Relaxed structures: P63/m Ba4Ta2O9(0001) on F-43m AlSb(110)

4 cells of Ba4Ta2O9(0001) on 5 of AlSb(110), with [11-20] along [001]; the film is strained by +3.7% and +1.6% in the plane and −2.8% along its normal. The learned potential PET-MAD placed the film on the substrate, for up to three pairs of terminations. DFT then relaxed up to 6 Å on each side of the interface, with the rest of the substrate held and the rest of the film rigid, and the same atoms of each slab alone.

The interface (55 Al, 48 Ba, 108 O, 55 Sb and 24 Ta atoms), relaxed in r2SCAN+rVV10:
290
Lattice="0 6.1652 0 -21.7972 0 0 0 0 60.48" pbc="T T F"
Sb -19.622 1.735 6.579
Sb -15.262 1.735 6.579
Sb -10.903 1.735 6.579
Sb -6.543 1.735 6.579
Sb -2.184 1.735 6.579
Al -17.445 0.486 7.389
Al -13.085 0.486 7.389
Al -8.726 0.486 7.389
Al -4.366 0.486 7.389
Al -0.007 0.486 7.389
Al -19.615 3.056 8.907
Al -15.256 3.056 8.907
Al -10.896 3.056 8.907
Al -6.537 3.056 8.907
Al -2.177 3.056 8.907
Sb -17.436 4.606 9.046
Sb -13.076 4.606 9.046
Sb -8.717 4.606 9.046
Sb -4.357 4.606 9.046
Sb 0.002 4.606 9.046
Al -17.439 0.02 11.205
Al -13.079 0.02 11.205
Al -8.72 0.02 11.205
Al -4.36 0.02 11.205
Al -0.001 0.02 11.205
Sb -19.616 1.57 11.16
Sb -15.257 1.57 11.16
Sb -10.897 1.57 11.16
Sb -6.538 1.57 11.16
Sb -2.178 1.57 11.16
Al -19.617 3.083 13.362
Al -15.258 3.083 13.362
Al -10.899 3.083 13.362
Al -6.539 3.083 13.362
Al -2.18 3.083 13.362
Sb -17.438 4.624 13.362
Sb -13.078 4.624 13.362
Sb -8.719 4.624 13.362
Sb -4.359 4.624 13.362
Sb 0 4.624 13.362
Al -17.438 0 15.542
Al -13.078 0 15.542
Al -8.719 0 15.542
Al -4.359 0 15.542
Al 0 0 15.542
Sb -19.617 1.541 15.542
Sb -15.258 1.541 15.542
Sb -10.899 1.541 15.542
Sb -6.539 1.541 15.542
Sb -2.18 1.541 15.542
Al -19.617 3.083 17.722
Al -15.258 3.083 17.722
Al -10.899 3.083 17.722
Al -6.539 3.083 17.722
Al -2.18 3.083 17.722
Sb -17.438 4.624 17.722
Sb -13.078 4.624 17.722
Sb -8.719 4.624 17.722
Sb -4.359 4.624 17.722
Sb 0 4.624 17.722
Al -17.438 0 19.901
Al -13.078 0 19.901
Al -8.719 0 19.901
Al -4.359 0 19.901
Al 0 0 19.901
Sb -19.617 1.541 19.901
Sb -15.258 1.541 19.901
Sb -10.899 1.541 19.901
Sb -6.539 1.541 19.901
Sb -2.18 1.541 19.901
Al -19.617 3.083 22.081
Al -15.258 3.083 22.081
Al -10.899 3.083 22.081
Al -6.539 3.083 22.081
Al -2.18 3.083 22.081
Sb -17.438 4.624 22.081
Sb -13.078 4.624 22.081
Sb -8.719 4.624 22.081
Sb -4.359 4.624 22.081
Sb 0 4.624 22.081
Al -13.086 0.013 24.238
Al -4.311 0.03 24.226
Sb -15.301 1.53 24.248
Sb -6.543 1.522 24.228
Al -8.74 6.162 24.231
Sb -10.905 1.549 24.267
Sb -19.679 1.56 24.297
Sb -2.117 1.562 24.305
Al -17.515 6.155 24.283
Al -21.79 6.068 24.414
Sb -4.307 4.532 26.348
Al -15.296 3.118 26.391
Al -6.55 3.062 26.4
Sb -13.031 4.544 26.382
Sb -8.76 4.569 26.389
Sb -17.569 4.561 26.488
Al -19.776 2.945 26.622
Al -10.89 2.941 26.563
Al -2.017 3.07 26.555
Sb -21.767 4.761 26.836
Al -4.354 0.627 27.704
Al -12.89 0.454 27.965
Al -8.852 0.487 27.984
Al -17.682 0.573 28.026
Sb -15.224 1.545 28.534
Sb -6.592 1.649 28.669
Sb -2.263 1.69 28.84
Sb -10.888 1.783 29.032
Sb -19.681 1.82 29.102
Al -0.068 0.113 29.474
Ba -4.775 4.414 30.182
Ba -15.654 4.54 30.181
O -0.118 5.512 31.051
O -17.13 6.003 31.604
O -8.214 1.922 31.722
O -16.395 2.755 31.75
O -2.873 4.883 31.74
O -13.765 5.007 31.675
O -10.845 5.699 31.686
O -6.141 5.928 31.697
O -5.327 2.657 31.793
O -0.773 2.748 31.812
O -11.685 2.872 31.793
O -19.247 1.873 31.911
Ba -19.317 4.497 32.047
Ba -8.541 4.528 32.066
Ba -13.846 1.499 32.178
Ba -3.006 1.383 32.259
Ta -6.622 1.431 32.533
Ta -1.175 4.412 32.469
Ta -12.066 4.56 32.509
Ta -17.534 1.447 32.554
Ba -10.268 1.454 33.769
O -21.395 4.307 33.841
Ba -21.07 1.489 33.92
O -1.533 6.021 33.948
O -18.536 0.295 34.032
O -7.628 0.316 33.997
O -15.994 1.122 33.988
O -5.042 1.095 34.047
O -7.027 2.935 34.02
O -2.182 3.434 34.011
O -10.546 4.218 33.99
Ba -4.865 4.529 34.042
O -12.522 6.05 33.997
O -17.957 2.963 34.061
O -13.168 3.432 34.051
Ba -15.684 4.54 34.093
Ta -17.479 1.488 35.499
Ta -6.582 1.484 35.494
Ta -12.024 4.558 35.487
Ta -1.138 4.585 35.474
Ba -13.845 1.495 35.928
Ba -2.946 1.495 35.928
Ba -19.294 4.577 35.928
Ba -8.395 4.577 35.928
O -19.111 1.963 36.329
O -8.212 1.963 36.329
O -16.241 2.641 36.335
O -5.342 2.641 36.335
O -11.598 2.907 36.304
O -0.699 2.907 36.304
O -13.662 5.046 36.329
O -2.763 5.046 36.329
O -21.69 5.723 36.335
O -10.792 5.723 36.335
O -17.047 5.99 36.304
O -6.149 5.99 36.304
Ba -21.101 1.491 37.996
Ba -10.202 1.491 37.996
Ba -15.651 4.573 37.996
Ba -4.753 4.573 37.996
O -19.707 0.076 39.687
O -8.809 0.076 39.687
O -15.066 0.343 39.654
O -4.167 0.343 39.654
O -12.195 1.023 39.656
O -1.296 1.023 39.656
O -14.258 3.159 39.687
O -3.359 3.159 39.687
O -20.515 3.426 39.654
O -9.617 3.426 39.654
O -17.644 4.105 39.656
O -6.745 4.105 39.656
Ba -17.465 1.486 40.06
Ba -6.566 1.486 40.06
Ba -12.015 4.569 40.06
Ba -1.117 4.569 40.06
Ta -13.831 1.498 40.505
Ta -2.932 1.498 40.505
Ta -19.28 4.581 40.505
Ta -8.382 4.581 40.505
O -13.372 0.009 41.984
O -2.473 0.009 41.984
Ba -21.083 1.495 41.984
Ba -10.184 1.495 41.984
O -15.352 1.832 41.985
O -4.453 1.832 41.985
O -12.762 2.633 41.985
O -1.863 2.633 41.985
O -18.821 3.091 41.984
O -7.923 3.091 41.984
Ba -15.634 4.578 41.984
Ba -4.735 4.578 41.984
O -20.801 4.914 41.985
O -9.902 4.914 41.985
O -18.211 5.715 41.985
O -7.313 5.715 41.985
Ta -13.833 1.497 43.466
Ta -2.934 1.497 43.466
Ta -19.282 4.58 43.466
Ta -8.384 4.58 43.466
Ba -17.463 1.486 43.906
Ba -6.564 1.486 43.906
Ba -12.014 4.569 43.906
Ba -1.115 4.569 43.906
O -19.709 0.075 44.283
O -8.81 0.075 44.283
O -15.066 0.341 44.316
O -4.168 0.341 44.316
O -12.196 1.019 44.311
O -1.297 1.019 44.311
O -14.259 3.158 44.283
O -3.361 3.158 44.283
O -20.515 3.424 44.316
O -9.617 3.424 44.316
O -17.645 4.101 44.311
O -6.747 4.101 44.311
Ba -21.103 1.491 45.974
Ba -10.204 1.491 45.974
Ba -15.654 4.573 45.974
Ba -4.755 4.573 45.974
O -19.112 1.96 47.639
O -8.213 1.96 47.639
O -16.242 2.635 47.628
O -5.344 2.635 47.628
O -13.662 5.043 47.639
O -2.764 5.043 47.639
O -21.692 5.718 47.628
O -10.793 5.718 47.628
O -11.6 2.902 47.669
O -0.701 2.902 47.669
O -17.049 5.985 47.669
O -6.15 5.985 47.669
Ba -13.846 1.491 48.043
Ba -2.947 1.491 48.043
Ba -19.295 4.574 48.043
Ba -8.396 4.574 48.043
Ta -17.475 1.481 48.483
Ta -6.576 1.481 48.483
Ta -12.026 4.564 48.483
Ta -1.127 4.564 48.483
O -18.592 0.352 49.937
O -7.694 0.352 49.937
Ba -21.108 1.487 49.85
Ba -10.21 1.487 49.85
O -17.99 2.984 49.939
O -7.091 2.984 49.939
O -15.993 1.168 49.987
O -5.095 1.168 49.987
O -13.087 3.446 50.002
O -2.188 3.446 50.002
O -21.396 4.19 49.971
O -10.497 4.19 49.971
O -12.401 6.041 49.984
O -1.502 6.041 49.984
Ba -15.695 4.563 50.218
Ba -4.797 4.563 50.218
Ta -17.521 1.5 51.458
Ta -6.623 1.5 51.458
Ta -12.027 4.558 51.469
Ta -1.128 4.558 51.469
Ba -19.167 4.583 51.777
Ba -8.269 4.583 51.777
Ba -14.044 1.508 51.906
Ba -3.145 1.508 51.906
O -16.37 2.726 52.236
O -5.471 2.726 52.236
O -17.074 6.04 52.234
O -6.175 6.04 52.234
O -19.244 1.918 52.297
O -8.345 1.918 52.297
O -11.708 2.843 52.342
O -0.81 2.843 52.342
O -13.59 5.128 52.271
O -2.692 5.128 52.271
O -21.587 5.623 52.411
O -10.689 5.623 52.411
Ba -21.153 1.477 53.677
Ba -10.255 1.477 53.677

The strained slab of P63/m Ba4Ta2O9(0001) alone (48 Ba, 108 O and 24 Ta atoms), relaxed in r2SCAN+rVV10:
180
Lattice="0 6.1652 0 -21.7972 0 0 0 0 38.4" pbc="T T F"
Ba -15.771 4.421 7.502
Ba -4.872 4.422 7.502
O -16.201 2.41 8.771
O -5.303 2.412 8.771
O -19.1 1.912 8.911
O -8.202 1.913 8.912
O -13.856 4.884 8.895
O -2.957 4.884 8.895
O -17.204 5.794 8.857
O -6.306 5.796 8.855
O -11.701 2.824 8.952
O -0.803 2.823 8.952
O -10.951 5.667 8.955
O -0.052 5.665 8.955
Ba -19.542 4.46 9.317
Ba -8.644 4.461 9.316
Ba -13.79 1.373 9.441
Ba -2.893 1.374 9.442
Ta -17.537 1.348 9.716
Ta -6.638 1.349 9.716
Ta -12.129 4.455 9.73
Ta -1.23 4.455 9.73
Ba -21.204 1.356 10.982
Ba -10.306 1.357 10.982
O -18.594 0.242 11.185
O -7.696 0.242 11.185
O -16.001 0.99 11.207
O -5.103 0.99 11.207
O -17.908 2.84 11.195
O -7.009 2.841 11.195
O -21.498 4.113 11.205
O -10.599 4.113 11.205
O -12.59 5.941 11.242
O -1.691 5.941 11.242
O -13.199 3.317 11.253
O -2.3 3.317 11.253
Ba -15.707 4.457 11.353
Ba -4.809 4.457 11.354
Ta -17.531 1.369 12.695
Ta -6.633 1.369 12.695
Ta -12.074 4.443 12.711
Ta -1.176 4.443 12.711
Ba -13.898 1.375 13.144
Ba -2.999 1.375 13.144
Ba -19.347 4.458 13.144
Ba -8.448 4.458 13.144
O -19.164 1.844 13.545
O -8.265 1.844 13.545
O -11.651 2.788 13.52
O -0.752 2.788 13.52
O -13.715 4.927 13.545
O -2.816 4.927 13.545
O -17.1 5.87 13.52
O -6.202 5.87 13.52
O -16.294 2.521 13.551
O -5.396 2.521 13.551
O -21.743 5.604 13.551
O -10.845 5.604 13.551
Ba -21.154 1.371 15.211
Ba -10.255 1.371 15.211
Ba -15.704 4.454 15.211
Ba -4.806 4.454 15.211
O -15.119 0.224 16.869
O -4.221 0.224 16.869
O -12.248 0.904 16.871
O -1.349 0.904 16.871
O -14.311 3.039 16.903
O -3.412 3.039 16.903
O -20.568 3.306 16.869
O -9.67 3.306 16.869
O -17.697 3.986 16.871
O -6.799 3.986 16.871
O -19.76 6.122 16.903
O -8.862 6.122 16.903
Ba -17.518 1.367 17.276
Ba -6.619 1.367 17.276
Ba -12.069 4.449 17.276
Ba -1.17 4.449 17.276
Ta -13.884 1.379 17.72
Ta -2.985 1.379 17.72
Ta -19.333 4.461 17.72
Ta -8.435 4.461 17.72
Ba -21.136 1.376 19.2
Ba -10.237 1.376 19.2
O -15.405 1.712 19.2
O -4.506 1.712 19.2
O -12.815 2.513 19.2
O -1.916 2.513 19.2
O -18.874 2.972 19.199
O -7.976 2.972 19.199
Ba -15.687 4.458 19.2
Ba -4.788 4.458 19.2
O -20.854 4.795 19.2
O -9.955 4.795 19.2
O -18.264 5.596 19.2
O -7.366 5.596 19.2
O -13.425 6.055 19.199
O -2.526 6.055 19.199
Ta -13.886 1.378 20.682
Ta -2.987 1.378 20.682
Ta -19.335 4.46 20.682
Ta -8.437 4.46 20.682
Ba -17.516 1.367 21.122
Ba -6.617 1.367 21.122
Ba -12.067 4.45 21.122
Ba -1.168 4.45 21.122
O -15.119 0.222 21.532
O -4.221 0.222 21.532
O -12.249 0.9 21.527
O -1.35 0.9 21.527
O -14.313 3.038 21.499
O -3.414 3.038 21.499
O -20.569 3.305 21.532
O -9.67 3.305 21.532
O -17.698 3.982 21.527
O -6.8 3.982 21.527
O -19.762 6.121 21.499
O -8.863 6.121 21.499
Ba -21.156 1.372 23.19
Ba -10.258 1.372 23.19
Ba -15.707 4.454 23.19
Ba -4.808 4.454 23.19
O -16.296 2.516 24.843
O -5.397 2.516 24.843
O -21.745 5.598 24.843
O -10.846 5.598 24.843
O -19.165 1.841 24.855
O -8.266 1.841 24.855
O -11.653 2.783 24.884
O -0.754 2.783 24.884
O -13.716 4.923 24.855
O -2.817 4.923 24.855
O -17.102 5.866 24.884
O -6.203 5.866 24.884
Ba -13.899 1.372 25.258
Ba -3 1.372 25.258
Ba -19.348 4.454 25.258
Ba -8.45 4.454 25.258
Ta -17.528 1.362 25.699
Ta -6.629 1.362 25.699
Ta -12.079 4.445 25.699
Ta -1.18 4.445 25.699
Ba -21.162 1.367 27.066
Ba -10.263 1.367 27.066
O -18.645 0.233 27.153
O -7.747 0.233 27.153
O -16.047 1.048 27.203
O -5.148 1.048 27.203
O -18.043 2.864 27.155
O -7.144 2.864 27.155
O -13.14 3.327 27.217
O -2.241 3.327 27.217
O -21.449 4.071 27.187
O -10.55 4.071 27.187
O -12.454 5.922 27.2
O -1.555 5.922 27.2
Ba -15.748 4.444 27.434
Ba -4.85 4.444 27.434
Ta -17.575 1.381 28.673
Ta -6.676 1.381 28.673
Ta -12.08 4.439 28.684
Ta -1.181 4.439 28.684
Ba -19.22 4.464 28.992
Ba -8.322 4.464 28.992
Ba -14.097 1.389 29.121
Ba -3.199 1.389 29.121
O -19.297 1.799 29.513
O -8.398 1.799 29.513
O -16.423 2.607 29.452
O -5.524 2.607 29.452
O -13.643 5.009 29.486
O -2.745 5.009 29.486
O -17.127 5.921 29.45
O -6.228 5.921 29.45
O -11.761 2.724 29.558
O -0.863 2.724 29.558
O -21.64 5.503 29.627
O -10.742 5.503 29.627
Ba -21.206 1.358 30.893
Ba -10.308 1.358 30.893
